Relaxed structures from a DFT study of interstitial H near the interface of Al2O3 on As-terminated In0.5Ga0.5As(001)

They can include metastable forms and reference structures, such as a clean host or a free molecule. Learned potentials proposed many of the starting structures, and made any amorphous part.

A periodic cell (Al58As56Ga24H5In24O81, net moment 1 μB), relaxed in HSE06:
248
Lattice="11.849 0 0 0 11.7451 0 -0.5169 -0.4714 31.2563" pbc="T T T"
As 4.035 4.723 0.109
H 0.269 11.668 0.176
As 8.157 7.656 0.291
As 1.308 1.009 0.364
As 8.467 1.813 0.39
As 10.622 4.735 0.396
H 5.247 5.597 0.379
As 0.621 6.41 0.475
As 3.533 9.319 0.61
As 9.675 9.555 0.672
In 6.015 2.718 1.299
In 5.854 8.655 1.556
Ga 2.887 11.394 1.748
In 11.655 2.765 1.764
Ga 2.628 5.7 1.846
Ga 8.697 11.583 1.811
Ga 9.016 5.834 1.896
In 11.753 8.496 1.905
As 4.317 1.329 2.954
As 7.393 4.26 3.029
As 4.23 7.133 3.156
As 7.316 10.089 3.234
As 10.176 1.221 3.288
As 1.479 4.093 3.3
As 1.449 10.069 3.298
As 10.184 7.196 3.526
Ga 2.955 2.681 4.632
Ga 8.729 2.773 4.594
In 5.781 5.622 4.622
In 5.737 11.623 4.637
Ga 2.884 8.585 4.674
In -0.067 5.591 4.811
Ga 8.705 8.67 4.786
In 11.734 11.523 4.802
As 7.374 1.309 6.107
As 7.32 7.139 6.145
As 4.196 10.115 6.137
As 1.547 1.27 6.151
As 4.237 4.165 6.151
As 10.073 4.176 6.171
As 1.509 7.152 6.178
As 10.095 10.096 6.238
In -0.113 2.725 7.596
Ga 2.851 5.657 7.601
Ga 8.719 5.701 7.612
In 5.773 8.639 7.629
Ga 8.727 11.603 7.62
In 5.812 2.729 7.655
In -0.127 8.595 7.656
Ga 2.849 11.545 7.652
As 4.209 1.269 9.13
As 10.12 1.289 9.076
As 1.452 4.229 9.07
As 7.366 4.251 9.11
As 4.182 7.139 9.073
As 10.085 7.151 9.107
As 1.459 10.092 9.112
As 7.369 10.129 9.088
Ga 2.819 2.771 10.542
Ga 8.766 2.78 10.526
In 5.742 5.699 10.587
In 11.67 5.657 10.558
Ga 2.813 8.582 10.553
Ga 8.731 8.669 10.567
In -0.149 11.571 10.563
In 5.808 11.565 10.621
As 1.412 1.357 12.003
As 7.402 1.375 12.031
As 1.394 7.138 12.014
As 7.329 7.199 12.019
As 4.218 10.02 12.007
As 4.158 4.215 12.069
As 10.11 4.175 12.061
As 10.112 10.134 12.053
Ga 2.823 -0.18 13.311
Ga 8.683 5.685 13.41
Ga 8.794 -0.045 13.495
Ga 2.701 5.645 13.498
In -0.157 8.627 13.514
In -0.141 2.761 13.616
In 5.822 2.811 13.562
In 5.779 8.611 13.612
As 4.156 1.235 14.803
As 1.445 10.233 14.823
As 9.992 7.124 14.877
As 7.428 10.253 14.9
As 4.031 7.097 14.951
As 7.328 4.403 15.062
As 10.147 1.325 15.163
As 1.397 4.233 15.155
Ga 2.864 8.847 16.281
Ga 8.803 8.767 16.316
In 5.641 -0.214 16.37
Ga 2.787 2.51 16.423
Ga 8.711 2.925 16.477
In 11.536 5.778 16.494
In -0.066 -0.245 16.617
In 5.535 5.705 16.594
As 0.755 7.972 17.5
As 6.585 7.973 17.512
H 8.428 0.326 17.751
As 2.135 0.566 17.803
As 7.319 1.361 17.766
As 4.563 3.501 17.781
As 10.657 9.462 17.92
As 4.683 9.597 17.861
As 9.972 4.528 18.252
H 1.079 7.681 18.951
Al 2.99 3.979 19.442
O 9.588 -0.218 19.748
O 1.389 4.687 19.749
O 6.865 5.929 19.837
Al -0.184 3.768 19.866
Al 6.901 7.875 19.911
O -0.025 1.982 19.961
Al 8.618 5.744 19.989
Al 1.548 1.073 20.087
Al 7.447 1.765 20.191
O 6.923 9.647 20.193
O 4.509 0.387 20.317
O 8.755 7.52 20.408
Al 10.38 1.076 20.505
O 9.11 2.36 20.529
Al 8.312 10.702 20.522
O 3.802 5.2 20.552
Al 5.61 10.855 20.628
Al 4.489 2.003 20.745
O 2.725 2.529 20.665
O 6.092 2.823 20.707
Al 5.456 5.782 20.878
O 7.107 0.194 20.955
Al 2.112 5.877 21.034
O 5.431 7.548 21.085
O 1.099 -0.091 21.293
O 2.613 7.557 21.4
O 11.128 3.887 21.591
O 8.725 4.992 21.619
O 0.371 6.418 21.581
Al 9.81 8.287 21.672
O -0.34 8.918 21.847
O 9.106 9.917 21.893
Al 9.308 3.349 22.021
Al 4.122 8.353 22.005
O 4.709 10.072 22.016
O 10.475 0.772 22.284
O 6.218 5.159 22.403
Al 1.056 7.883 22.375
Al 0.603 10.43 22.375
O 4.403 2.693 22.486
Al 6.162 3.359 22.458
O 1.972 4.801 22.489
Al 0.17 5.021 22.615
O 7.773 2.581 22.665
Al 2.7 3.23 22.701
Al 7.896 5.928 22.933
O 9.246 7.207 22.994
O 1.89 9.429 23.031
Al 9.689 10.898 23.244
Al 11.399 1.888 23.313
O 1.223 2.475 23.279
Al 4.758 11.017 23.581
O 10.079 3.028 23.671
O 4.078 7.752 23.71
O 5.858 0.779 23.773
O 11.37 10.757 23.834
O 8.442 0.091 24.051
O 3.508 0.558 24.117
Al 7.42 1.542 24.061
O 1.217 7.312 24.064
O 7.056 7.099 24.213
O 6.099 3.174 24.309
O 11.405 5.21 24.294
Al 4.613 1.982 24.448
O 8.284 4.889 24.401
O 6.092 10.049 24.372
Al 2.551 8.588 24.545
O 8.996 9.497 24.523
O 3.208 3.338 24.598
Al 8.755 7.774 24.616
Al 5.367 7.205 24.773
O 3.718 10.006 24.843
Al 9.936 4.315 24.888
O -0.025 1.435 24.978
Al 7.662 10.507 24.971
Al 6.659 4.627 25.132
Al 1.51 2.443 25.169
O 5.103 5.499 25.274
Al 0.797 6.097 25.296
Al -0.156 -0.232 25.395
Al 2.987 -0.252 25.664
Al 3.568 4.656 25.792
O 7.814 1.676 25.884
O 2.461 5.956 25.911
O 9.504 7.05 25.967
Al 5.275 9.879 25.984
O 1.317 10.814 25.992
O 0.951 3.757 26.177
O 2.43 1.359 26.257
O 4.915 2.05 26.286
O 5.294 8.121 26.293
O 2.178 8.484 26.297
O 9.824 3.477 26.436
O 10.307 0.107 26.483
Al 9.462 1.701 26.621
O 7.056 10.283 26.602
O 6.808 4.105 26.781
Al 6.511 2.352 26.896
O 0.261 6.754 26.856
O 4.386 11.166 26.852
Al 10.567 7.589 27.215
O 11.114 9.295 27.254
Al 1.099 9.582 27.336
O 3.405 3.915 27.442
Al 2.11 7.025 27.445
Al 3.45 2.103 27.505
Al 1.089 3.733 27.919
Al 5.187 7.661 28.025
Al 10.57 10.859 27.972
O 3.795 6.601 28.213
Al 9.658 3.751 28.299
Al 7.632 10.077 28.271
O 9.305 1.989 28.37
Al 6.726 4.896 28.356
O 6.567 6.63 28.413
O 8.338 8.53 28.437
O 0.379 11.165 28.46
O 6.817 2.119 28.608
O 1.777 2.175 28.576
O 11.328 4.154 28.638
O 1.626 5.389 28.641
O 1.747 8.493 28.646
Al 4.716 11.284 28.613
O 4.69 9.211 28.74
O 9.003 11.161 28.69
O 8.438 4.963 28.763
O 10.318 6.81 28.81
O 4.369 1.39 28.864
Al 3.563 4.987 28.966
O 6.496 11.25 29.009
Al 8.41 6.905 29.092
O 2.941 11.068 29.148
O 5.331 4.208 29.157
Al 1.547 0.502 29.27
Al 7.967 0.848 29.272
Al -0.114 5.779 29.312
Al 3.056 9.305 29.555
Al 5.454 2.49 29.766
H 9.512 9.368 30.492

A periodic cell (Al116As112Ga48H9In48O162, charge +1), relaxed in HSE06:
495
Lattice="11.849 11.7451 0 -11.849 11.7451 0 -0.5169 -0.4714 31.2563" pbc="T T T"
As 4.153 4.722 0.195
H 0.212 11.73 0.17
As -10.914 12.474 0.218
As -3.908 13.801 0.24
As 7.95 13.81 0.227
As 4.153 16.471 0.195
As -3.736 7.715 0.273
As 1.273 12.799 0.342
As -3.726 19.486 0.27
As -1.201 4.826 0.391
H 5.251 5.758 0.386
As -1.231 16.595 0.386
H 5.254 17.502 0.391
As 0.667 6.487 0.482
As 0.652 18.244 0.473
As -8.394 9.35 0.626
As 3.482 9.351 0.627
As 9.606 9.692 0.644
As -2.268 9.668 0.65
In -6.073 8.712 1.547
In -0.044 2.748 1.554
In 5.808 8.699 1.559
Ga -9.19 11.477 1.606
Ga 2.805 11.419 1.745
Ga -3.378 11.727 1.727
In -0.197 14.611 1.73
In -6.132 14.697 1.673
In 5.755 14.705 1.652
Ga 8.533 11.746 1.753
Ga 2.625 5.708 1.897
Ga -2.84 5.914 1.873
In -0.166 8.57 1.884
Ga 2.619 17.479 1.88
Ga -2.859 17.691 1.88
In -0.144 20.357 1.875
As -7.73 13.064 3.009
As -4.464 4.407 3.126
As -1.804 13.075 3.136
As 4.175 13.085 3.051
As 10.09 13.136 3.11
As -4.472 16.153 3.115
As 4.189 7.189 3.174
As -4.622 10.162 3.208
As 7.252 10.17 3.205
As 4.179 18.941 3.178
As 1.417 4.108 3.287
As 1.375 10.12 3.298
As 1.437 15.889 3.32
As 1.395 21.88 3.298
As -1.712 7.275 3.524
As -1.698 19.04 3.511
In -6.201 11.67 4.643
Ga -3.176 14.581 4.606
Ga 8.7 14.571 4.598
In 5.716 5.722 4.699
Ga 2.811 8.629 4.686
In -0.251 11.608 4.699
In 11.59 11.617 4.668
In 5.691 11.655 4.673
Ga -8.999 14.469 4.687
Ga 2.851 14.469 4.711
In 5.711 17.47 4.689
Ga 2.8 20.389 4.687
In -0.121 5.633 4.775
Ga -3.205 8.75 4.775
Ga 8.655 8.753 4.778
In -0.128 17.412 4.796
As -7.722 10.161 6.147
As 4.127 10.158 6.143
As -10.429 13.031 6.128
As 1.421 13.032 6.142
As -4.536 13.097 6.09
As 7.333 13.106 6.102
As -1.816 4.235 6.168
As 4.174 4.21 6.167
As -4.569 7.222 6.167
As 1.45 7.177 6.172
As -1.812 10.178 6.213
As 10.044 10.189 6.209
As -1.819 15.981 6.164
As 4.18 15.959 6.174
As 1.454 18.935 6.188
As -4.564 18.969 6.166
In -0.168 2.773 7.602
Ga 2.796 5.701 7.622
Ga -3.174 5.752 7.621
In -6.134 8.705 7.646
In -0.182 8.652 7.623
In 5.718 8.701 7.647
Ga -9.089 11.588 7.646
Ga -3.18 11.658 7.626
Ga 8.678 11.655 7.633
In -0.176 14.525 7.608
Ga 2.794 17.449 7.628
Ga -3.177 17.499 7.623
In -0.186 20.411 7.628
Ga 2.767 11.582 7.654
In -6.087 14.52 7.656
In 5.768 14.518 7.659
As -4.522 4.288 9.11
As 1.404 4.261 9.077
As -1.803 7.208 9.096
As 4.136 7.184 9.077
As -10.445 10.124 9.116
As 1.402 10.117 9.112
As -4.523 10.175 9.095
As 7.327 10.174 9.096
As -7.702 13.056 9.111
As -1.783 13.083 9.079
As 4.15 13.055 9.113
As 10.072 13.085 9.083
As -4.524 16.031 9.108
As 1.403 16.006 9.08
As 4.138 18.931 9.079
As -1.803 18.956 9.096
Ga -3.125 2.819 10.543
Ga -3.128 14.565 10.543
In -0.195 -0.133 10.563
Ga 2.778 2.807 10.553
In -0.224 5.703 10.551
In 5.7 5.737 10.584
Ga 2.769 8.616 10.565
Ga -3.158 8.71 10.576
Ga 8.689 8.708 10.578
In -6.097 11.611 10.611
In -0.197 11.61 10.558
In 5.754 11.608 10.614
Ga 2.777 14.549 10.555
In -0.226 17.451 10.553
In 5.701 17.483 10.585
Ga 2.768 20.364 10.564
As -4.552 7.225 12.018
As 1.361 7.16 12.016
As -7.668 10.057 12.005
As 4.18 10.055 12.006
As -10.469 13.125 12.005
As -4.488 13.142 12.029
As 1.377 13.122 12.002
As 7.362 13.143 12.029
As 1.361 18.907 12.016
As -4.553 18.968 12.019
As -1.769 4.216 12.06
As 4.126 4.25 12.069
As -1.773 10.169 12.055
As 10.075 10.169 12.056
As -1.77 15.961 12.06
As 4.126 15.995 12.068
Ga -9.058 11.593 13.326
Ga 2.789 11.591 13.325
Ga -3.196 5.713 13.421
Ga -3.197 17.457 13.422
Ga 2.673 5.673 13.509
In -0.188 8.656 13.509
Ga -3.092 11.726 13.504
Ga 8.756 11.726 13.504
Ga 2.672 17.418 13.508
In -0.189 20.4 13.51
In -0.167 2.792 13.611
In -6.101 8.643 13.602
In 5.747 8.642 13.603
In -0.168 14.536 13.61
In -6.057 14.584 13.557
In 5.791 14.583 13.557
As -10.428 10.244 14.828
As 1.42 10.244 14.83
As -7.706 13 14.806
As 4.14 13 14.805
As -1.876 7.149 14.876
As -4.449 10.266 14.903
As 7.399 10.266 14.903
As -1.877 18.893 14.877
As 4.009 18.876 14.949
As 4.009 7.13 14.951
As -4.544 4.415 15.059
As -4.543 16.159 15.062
As -1.716 1.341 15.153
As 1.385 4.244 15.153
As -1.715 13.086 15.153
As 1.383 15.988 15.152
Ga -3.068 8.78 16.32
Ga 8.781 8.78 16.32
Ga -9.006 8.867 16.299
Ga 2.843 8.867 16.301
In -6.226 11.547 16.381
In 5.621 11.547 16.379
Ga -9.066 14.273 16.43
Ga 2.781 14.272 16.43
Ga -3.148 2.937 16.471
In -0.325 5.794 16.484
Ga -3.146 14.68 16.474
In -0.326 17.537 16.486
In 5.514 5.722 16.579
In -11.934 11.515 16.62
In -0.086 11.514 16.621
In 5.513 17.468 16.578
As -5.277 7.978 17.514
As 0.734 7.988 17.505
As 6.572 7.978 17.515
As 0.734 19.733 17.504
H -3.417 12.075 17.733
H 8.427 12.077 17.731
As -9.719 12.316 17.788
As 2.127 12.316 17.792
As -4.526 13.109 17.765
As 7.318 13.113 17.761
As -7.272 15.257 17.77
As 4.574 15.259 17.769
As -1.21 9.471 17.926
As -7.164 9.599 17.875
As 4.686 9.6 17.876
As -1.209 21.217 17.925
As -1.858 4.514 18.247
As -1.856 16.255 18.25
H 1.051 7.689 18.955
H 1.053 19.435 18.954
Al 3.012 3.961 19.444
Al 3.011 15.705 19.445
O -2.247 11.512 19.746
O 9.597 11.515 19.739
O 1.412 4.669 19.755
O -4.967 5.909 19.829
O 1.411 16.412 19.758
O -4.966 17.651 19.829
Al -0.163 3.752 19.861
Al 6.918 7.85 19.908
Al -4.932 7.852 19.908
Al -0.162 15.494 19.868
O -0.004 1.965 19.962
Al -3.212 5.721 19.971
O 0 13.707 19.974
Al -3.211 17.463 19.973
Al -10.279 12.802 20.079
Al 1.572 12.796 20.086
O -4.905 9.623 20.192
O 6.941 9.62 20.193
Al -4.376 13.491 20.189
Al 7.467 13.492 20.185
O -7.325 12.11 20.311
O 4.514 12.106 20.317
O -3.074 7.494 20.4
O -3.074 19.236 20.399
Al -1.449 1.058 20.495
O -2.716 2.341 20.517
Al -3.518 10.678 20.519
Al 8.327 10.679 20.513
Al -1.445 12.798 20.505
O -2.71 14.083 20.527
O 3.826 5.172 20.564
Al -6.224 10.829 20.611
Al 5.62 10.825 20.61
O 3.825 16.917 20.565
O -9.099 14.253 20.671
O 2.749 14.253 20.672
O -5.737 14.546 20.708
O 6.104 14.546 20.706
Al -7.337 13.722 20.75
Al 4.508 13.718 20.753
Al -6.371 5.757 20.877
Al 5.481 5.753 20.878
O -4.725 11.917 20.947
O 7.118 11.917 20.94
Al 2.135 5.846 21.045
Al 2.135 17.592 21.046
O -6.395 7.521 21.09
O 5.456 7.518 21.091
O -10.72 11.63 21.28
O 1.133 11.623 21.288
O 2.635 7.526 21.412
O 2.635 19.272 21.406
O -0.697 3.866 21.589
O -3.1 4.965 21.598
O 0.395 6.389 21.601
O -0.695 15.613 21.595
O -3.099 16.708 21.601
O 0.396 18.136 21.603
Al -2.012 8.255 21.66
Al -2.01 20.002 21.656
O -0.31 20.637 21.845
O -0.31 8.887 21.852
O -2.714 9.884 21.881
O 9.134 9.885 21.873
Al -2.509 3.328 22.008
Al -7.706 8.329 22.004
Al 4.146 8.323 22.006
O -7.114 10.046 22.009
O 4.729 10.042 22.01
Al -2.506 15.074 22.016
O -1.35 0.747 22.274
O -1.344 12.483 22.285
O -5.601 5.133 22.403
Al 1.081 7.849 22.393
Al -11.205 10.405 22.362
Al 0.643 10.397 22.369
O -5.598 16.877 22.406
Al 1.082 19.603 22.384
O 1.995 4.763 22.497
O -7.419 14.404 22.495
O 4.426 14.401 22.497
Al -5.658 15.076 22.458
Al 6.187 15.078 22.455
O 1.997 16.512 22.502
Al 0.198 4.985 22.625
O -4.044 14.301 22.65
O 7.799 14.3 22.641
Al 0.2 16.734 22.631
Al 2.719 3.191 22.7
Al 2.718 14.94 22.704
Al -3.918 5.898 22.912
Al -3.915 17.643 22.915
O -2.581 7.175 22.985
O -9.922 9.404 23.025
O 1.92 9.394 23.043
O -2.574 18.919 22.981
Al -2.112 10.859 23.223
Al 9.736 10.863 23.212
Al -0.427 1.852 23.318
O 1.249 2.428 23.29
Al -0.422 13.595 23.323
O 1.251 14.174 23.292
Al -7.053 10.984 23.572
Al 4.79 10.981 23.573
O -1.743 3 23.663
O -7.748 7.733 23.711
O 4.108 7.726 23.714
O -1.735 14.745 23.672
O -0.439 10.725 23.829
O -5.951 12.493 23.757
O 5.894 12.493 23.751
O -0.44 22.485 23.815
O -3.375 11.772 24.021
O 8.468 11.769 24.008
Al -4.373 13.232 24.017
Al 7.475 13.23 24.007
O 1.247 7.279 24.088
O -8.306 12.266 24.107
O 3.54 12.261 24.118
O 1.235 19.051 24.085
O -4.764 7.039 24.242
O -4.757 18.789 24.24
O -0.4 5.168 24.312
O -5.721 14.9 24.313
O 6.125 14.903 24.309
O -0.395 16.919 24.319
O -3.524 4.859 24.375
O -5.722 10.005 24.365
O 6.123 10.005 24.362
Al -7.209 13.693 24.423
Al 4.641 13.692 24.42
O -3.52 16.604 24.379
Al -9.27 8.578 24.548
O -2.807 9.44 24.524
O 9.045 9.44 24.515
O 3.228 3.299 24.598
Al -3.05 7.718 24.621
Al 2.585 8.554 24.553
O 3.228 15.04 24.603
Al -3.04 19.464 24.617
Al -6.464 7.189 24.777
Al 5.394 7.183 24.778
O -8.085 9.977 24.843
O 3.756 9.969 24.85
Al -1.886 4.288 24.883
Al 7.706 10.447 24.942
Al -1.879 16.035 24.891
O -0.018 1.413 24.997
Al -4.144 10.45 24.951
O -0.004 13.143 24.996
Al -5.171 4.653 25.081
Al -5.163 16.39 25.088
Al 1.541 2.402 25.184
Al 1.548 14.137 25.188
O 5.103 17.228 25.25
O 5.114 5.479 25.254
Al 0.832 6.059 25.32
Al 0.82 17.842 25.319
Al -11.969 11.475 25.387
Al -0.121 11.466 25.395
Al 3.027 11.45 25.67
Al -8.825 11.459 25.658
Al 3.604 4.609 25.791
O -3.948 13.415 25.811
O 7.91 13.419 25.796
Al 3.594 16.361 25.787
O 2.495 5.906 25.941
O -10.489 10.75 25.93
O 2.477 17.651 25.937
O -2.278 6.989 25.959
Al -6.537 9.849 25.982
Al 5.318 9.844 25.979
O 1.351 10.764 25.992
O -2.264 18.733 25.952
O 1.003 3.707 26.214
O 4.951 13.725 26.249
O 1 15.425 26.224
O -6.525 8.092 26.309
O 5.326 8.088 26.31
O 2.224 8.435 26.31
O -9.388 13.057 26.266
O 2.471 13.051 26.28
O -6.909 13.729 26.252
O 2.228 20.188 26.303
O -1.978 3.458 26.437
O -1.98 15.199 26.442
O -1.51 11.801 26.485
O 10.338 11.799 26.477
Al -2.314 1.673 26.589
O 7.109 10.247 26.58
O -4.745 10.252 26.589
Al -2.325 13.418 26.601
Al -5.294 14.095 26.746
Al 6.568 14.098 26.733
O -5.024 15.856 26.739
O 6.823 15.86 26.732
O 0.309 6.7 26.904
O -7.434 11.118 26.866
O 4.426 11.113 26.865
O 0.307 18.448 26.919
Al -1.247 7.543 27.23
Al -1.254 19.302 27.237
O -0.695 9.249 27.267
Al 1.139 9.53 27.336
O -0.695 20.998 27.262
Al 1.144 21.306 27.331
O 3.512 3.859 27.441
O 3.516 15.605 27.436
Al 2.161 6.976 27.464
Al -8.347 13.785 27.518
Al 3.53 13.791 27.506
Al 2.164 18.742 27.458
Al 1.12 3.663 27.955
Al -6.634 7.622 28.042
Al 5.217 7.619 28.043
Al -1.236 10.818 27.975
Al 10.638 10.83 27.977
Al 1.119 15.408 27.956
Al 7.699 10.023 28.24
O 3.841 18.278 28.242
Al -2.149 3.713 28.288
Al -5.085 4.85 28.331
O 3.843 6.534 28.253
Al -4.17 10.024 28.253
Al -2.149 15.459 28.291
Al -5.085 16.595 28.337
O -2.468 1.94 28.359
O -5.255 6.583 28.424
O 6.598 6.584 28.426
O -3.46 8.477 28.401
O 8.404 8.471 28.381
O -11.374 11.127 28.37
O -2.472 13.684 28.37
O -4.951 13.787 28.416
O 6.903 13.775 28.4
O 0.42 11.125 28.466
O 1.855 2.133 28.6
Al -7.097 11.229 28.627
Al 4.771 11.224 28.621
O 1.859 13.878 28.605
O 1.792 20.197 28.644
O -0.485 4.108 28.659
O -3.379 4.916 28.745
O 1.694 5.293 28.691
O 1.79 8.448 28.656
O -2.805 11.121 28.711
O 9.056 11.121 28.698
O -0.485 15.853 28.665
O 1.7 17.027 28.696
O -1.504 6.763 28.822
O -7.131 9.163 28.774
O 4.717 9.163 28.774
O -3.379 16.66 28.753
O -1.506 18.505 28.824
O -7.396 13.09 28.886
O 4.457 13.084 28.887
Al 3.624 4.892 28.96
O -5.303 11.191 28.997
O 6.558 11.181 28.991
Al 3.624 16.64 28.956
Al -3.408 6.861 29.089
Al -3.405 18.608 29.087
O -8.861 11.044 29.179
O 2.984 11.042 29.158
Al -3.863 12.559 29.185
Al 8.005 12.558 29.177
O 5.431 15.843 29.2
O -6.421 15.85 29.205
Al -0.079 5.734 29.321
Al -10.288 12.207 29.337
Al 1.588 12.208 29.268
Al -0.066 17.49 29.301
Al -8.776 9.283 29.572
Al 3.079 9.281 29.568
Al -6.186 14.107 29.681
Al 5.681 14.101 29.673
H -2.381 9.413 30.471
H 9.483 9.438 30.466
